Relaxed surfaces of Pt3O2Al (R-3m)

Miller indices refer to the conventional cell with roughly a = 2.7 Å, c = 34.1 Å. A slab's termination, or an adsorbate's site, needn't be the most stable one. Unless it was free, the lattice is the bulk crystal's, which may come from another functional.

A (0001) slab (1 Al, 2 O and 3 Pt atoms, net moment 0.1 μB), relaxed in r2SCAN with the first 2 atoms held:
6
Lattice="2.7374 0 0 -1.3687 2.3706 0 0 0 23.5643" pbc="T T F"
Pt 0 1.58 11.228
Pt 0 1.58 13.841
O 0 0 7.246
Al 1.369 0.79 8.033
O 0 1.58 9.223
Pt 0 1.58 16.539

A (01-12) slab (5 Al, 10 O and 15 Pt atoms, net moment 1.5 μB), relaxed in r2SCAN with the first 10 atoms held:
30
Lattice="2.7374 0 0 0 11.6062 0 0 0 24.9125" pbc="T T F"
Pt 1.369 1.62 10.464
O 1.369 3.754 10.757
O 0 5.592 11.807
Pt 0 7.726 12.1
Al 1.369 4.512 12.456
Pt 0 10.315 12.456
Pt 0 1.297 12.812
O 0 3.431 13.105
O 1.369 5.27 14.156
Pt 1.369 7.403 14.449
O 0 6.38 7.017
Pt 0 8.451 7.438
Al 1.369 5.424 7.693
Pt 0 1.975 8.079
O 0 4.156 8.127
Pt 0 10.979 8.105
O 1.369 5.899 9.44
Pt 1.369 8.097 9.813
Al 0 4.826 10.067
Pt 1.369 10.651 10.266
Pt 1.369 9.979 14.646
Al 0 4.198 14.846
Pt 1.369 0.927 15.099
O 1.369 3.125 15.472
O 0 4.867 16.785
Pt 0 7.048 16.834
Pt 0 9.651 16.807
Al 1.369 3.599 17.22
Pt 0 0.572 17.474
O 0 2.643 17.896

A (01-15) slab (10 Al, 20 O and 30 Pt atoms), relaxed in r2SCAN with the first 22 atoms held:
60
Lattice="2.7374 0 0 0 24.316 0 0 0 25.4299" pbc="T T F"
Pt 1.369 8.146 10.745
Pt 0 20.304 10.745
O 1.369 3.738 10.901
O 0 15.896 10.901
Pt 1.369 10.617 11.594
Pt 0 22.775 11.594
O 0 5.339 12.287
O 1.369 17.497 12.287
Pt 0 0.93 12.443
Pt 1.369 13.088 12.443
Al 1.369 4.153 12.715
Al 0 16.311 12.715
Pt 0 7.375 12.987
Pt 1.369 19.533 12.987
O 0 2.967 13.143
O 1.369 15.125 13.143
Pt 0 9.847 13.836
Pt 1.369 22.005 13.836
O 1.369 4.568 14.529
O 0 16.726 14.529
Pt 1.369 0.16 14.685
Pt 0 12.318 14.685
O 1.369 17.029 7.306
Pt 0 0.21 7.381
O 1.369 19.395 7.494
O 0 7.024 7.701
Al 0 18.184 7.763
Pt 0 2.594 8.078
Al 1.369 5.98 8.198
Pt 1.369 15.274 8.278
O 0 4.658 8.406
Pt 0 8.991 8.499
Pt 1.369 21.019 8.655
Pt 1.369 23.548 9.379
Pt 0 11.348 9.557
O 0 17.994 9.611
O 1.369 6.084 10.008
Pt 0 13.878 10.038
Pt 1.369 1.683 10.297
Al 0 4.934 10.439
Al 1.369 17.047 10.379
Al 0 3.372 14.991
Pt 1.369 6.622 15.133
Al 1.369 15.574 15.051
O 1.369 2.222 15.422
Pt 0 18.744 15.391
O 0 14.627 15.819
Pt 0 21.274 15.872
Pt 1.369 9.074 16.051
Pt 1.369 11.603 16.775
Pt 0 23.631 16.931
O 0 3.648 17.024
Al 1.369 2.326 17.232
Pt 1.369 17.348 17.152
Pt 0 5.712 17.352
O 0 1.282 17.729
Al 0 14.438 17.667
O 1.369 13.227 17.936
Pt 0 8.096 18.048
O 1.369 15.593 18.124
